Relaxed structures: Ni5InP

In Ni5InP, one Ni atom in 20 (12-fold site) was replaced by Co or Ag. All runs used one cell of 28 atoms, in which the atoms and the lattice relaxed.

Ni5InP (P4/mmm), relaxed in SOGGA (VASP):
{"group": "P4/mmm", "cell": {"a": 3.633, "c": 6.312}, "sites": [["In", "1c", 0.5, 0.5, 0], ["Ni", "1a", 0, 0, 0], ["Ni", "4i", 0, 0.5, 0.3003], ["P", "1b", 0, 0, 0.5]]}

Co substituting for Ni (12-fold site) in Ni5InP (P4/mmm), 1 in 20, relaxed in r2SCAN (our DFT code):
{"group": "I4/mmm", "cell": {"a": 7.296, "c": 12.757}, "sites": [["Co", "2a", 0, 0, 0], ["In", "8h", 0.2496, 0.2496, 0], ["Ni", "2b", 0, 0, 0.5], ["Ni", "4c", 0, 0.5, 0], ["Ni", "16n", 0, 0.2497, 0.1502], ["Ni", "16n", 0, 0.2499, 0.3496], ["P", "4d", 0, 0.5, 0.25], ["P", "4e", 0, 0, 0.2495]]}

Co substituting for Ni (12-fold site) in Ni5InP (P4/mmm), 1 in 20, relaxed in PBEsol (our DFT code):
{"group": "I4/mmm", "cell": {"a": 7.276, "c": 12.7}, "sites": [["Co", "2a", 0, 0, 0], ["In", "8h", 0.2496, 0.2496, 0], ["Ni", "2b", 0, 0, 0.5], ["Ni", "4c", 0, 0.5, 0], ["Ni", "16n", 0, 0.2498, 0.1502], ["Ni", "16n", 0, 0.2499, 0.3497], ["P", "4d", 0, 0.5, 0.25], ["P", "4e", 0, 0, 0.2496]]}

Co substituting for Ni (12-fold site) in Ni5InP (P4/mmm), 1 in 20, relaxed in SOGGA (VASP):
{"group": "I4/mmm", "cell": {"a": 7.26, "c": 12.643}, "sites": [["Co", "2a", 0, 0, 0], ["In", "8h", 0.2496, 0.2496, 0], ["Ni", "2b", 0, 0, 0.5], ["Ni", "4c", 0, 0.5, 0], ["Ni", "16n", 0, 0.2498, 0.1501], ["Ni", "16n", 0, 0.2499, 0.3498], ["P", "4d", 0, 0.5, 0.25], ["P", "4e", 0, 0, 0.2496]]}

Co substituting for Ni (12-fold site) in Ni5InP (P4/mmm), 1 in 20, relaxed in r2SCAN+rVV10 (our DFT code):
{"group": "I4/mmm", "cell": {"a": 7.273, "c": 12.712}, "sites": [["Co", "2a", 0, 0, 0], ["In", "8h", 0.2496, 0.2496, 0], ["Ni", "2b", 0, 0, 0.5], ["Ni", "4c", 0, 0.5, 0], ["Ni", "16n", 0, 0.2497, 0.15], ["Ni", "16n", 0, 0.2499, 0.3498], ["P", "4d", 0, 0.5, 0.25], ["P", "4e", 0, 0, 0.2496]]}

Co substituting for Ni (12-fold site) in Ni5InP (P4/mmm), 1 in 20, relaxed in HSE06 (our DFT code):
{"group": "I4/mmm", "cell": {"a": 7.266, "c": 12.807}, "sites": [["Co", "2a", 0, 0, 0], ["In", "8h", 0.2491, 0.2491, 0], ["Ni", "2b", 0, 0, 0.5], ["Ni", "4c", 0, 0.5, 0], ["Ni", "16n", 0, 0.2495, 0.3488], ["Ni", "16n", 0, 0.25, 0.1509], ["P", "4d", 0, 0.5, 0.25], ["P", "4e", 0, 0, 0.2491]]}

Ag substituting for Ni (12-fold site) in Ni5InP (P4/mmm), 1 in 20, relaxed in r2SCAN (our DFT code):
{"group": "I4/mmm", "cell": {"a": 7.363, "c": 12.804}, "sites": [["Ag", "2a", 0, 0, 0], ["In", "8h", 0.2426, 0.2426, 0.5], ["Ni", "2b", 0, 0, 0.5], ["Ni", "4c", 0, 0.5, 0], ["Ni", "16n", 0, 0.2492, 0.3486], ["Ni", "16n", 0, 0.2535, 0.1514], ["P", "4d", 0, 0.5, 0.25], ["P", "4e", 0, 0, 0.2491]]}

Ag substituting for Ni (12-fold site) in Ni5InP (P4/mmm), 1 in 20, relaxed in PBEsol (our DFT code):
{"group": "I4/mmm", "cell": {"a": 7.343, "c": 12.735}, "sites": [["Ag", "2a", 0, 0, 0], ["In", "8h", 0.2428, 0.2428, 0.5], ["Ni", "2b", 0, 0, 0.5], ["Ni", "4c", 0, 0.5, 0], ["Ni", "16n", 0, 0.2493, 0.3486], ["Ni", "16n", 0, 0.2533, 0.1513], ["P", "4d", 0, 0.5, 0.25], ["P", "4e", 0, 0, 0.2492]]}

Ag substituting for Ni (12-fold site) in Ni5InP (P4/mmm), 1 in 20, relaxed in SOGGA (VASP):
{"group": "I4/mmm", "cell": {"a": 7.326, "c": 12.675}, "sites": [["Ag", "2a", 0, 0, 0], ["In", "8h", 0.2429, 0.2429, 0.5], ["Ni", "2b", 0, 0, 0.5], ["Ni", "4c", 0, 0.5, 0], ["Ni", "16n", 0, 0.2493, 0.3487], ["Ni", "16n", 0, 0.2532, 0.1511], ["P", "4d", 0, 0.5, 0.25], ["P", "4e", 0, 0, 0.2492]]}

Ag substituting for Ni (12-fold site) in Ni5InP (P4/mmm), 1 in 20, relaxed in r2SCAN+rVV10 (our DFT code):
{"group": "I4/mmm", "cell": {"a": 7.34, "c": 12.756}, "sites": [["Ag", "2a", 0, 0, 0], ["In", "8h", 0.2427, 0.2427, 0.5], ["Ni", "2b", 0, 0, 0.5], ["Ni", "4c", 0, 0.5, 0], ["Ni", "16n", 0, 0.2492, 0.3487], ["Ni", "16n", 0, 0.2535, 0.1512], ["P", "4d", 0, 0.5, 0.25], ["P", "4e", 0, 0, 0.2491]]}

Ag substituting for Ni (12-fold site) in Ni5InP (P4/mmm), 1 in 20, relaxed in HSE06 (our DFT code):
{"group": "I4/mmm", "cell": {"a": 7.336, "c": 12.861}, "sites": [["Ag", "2a", 0, 0, 0], ["In", "8h", 0.2418, 0.2418, 0.5], ["Ni", "2b", 0, 0, 0.5], ["Ni", "4c", 0, 0.5, 0], ["Ni", "16n", 0, 0.2495, 0.3476], ["Ni", "16n", 0, 0.253, 0.1522], ["P", "4d", 0, 0.5, 0.25], ["P", "4e", 0, 0, 0.2495]]}
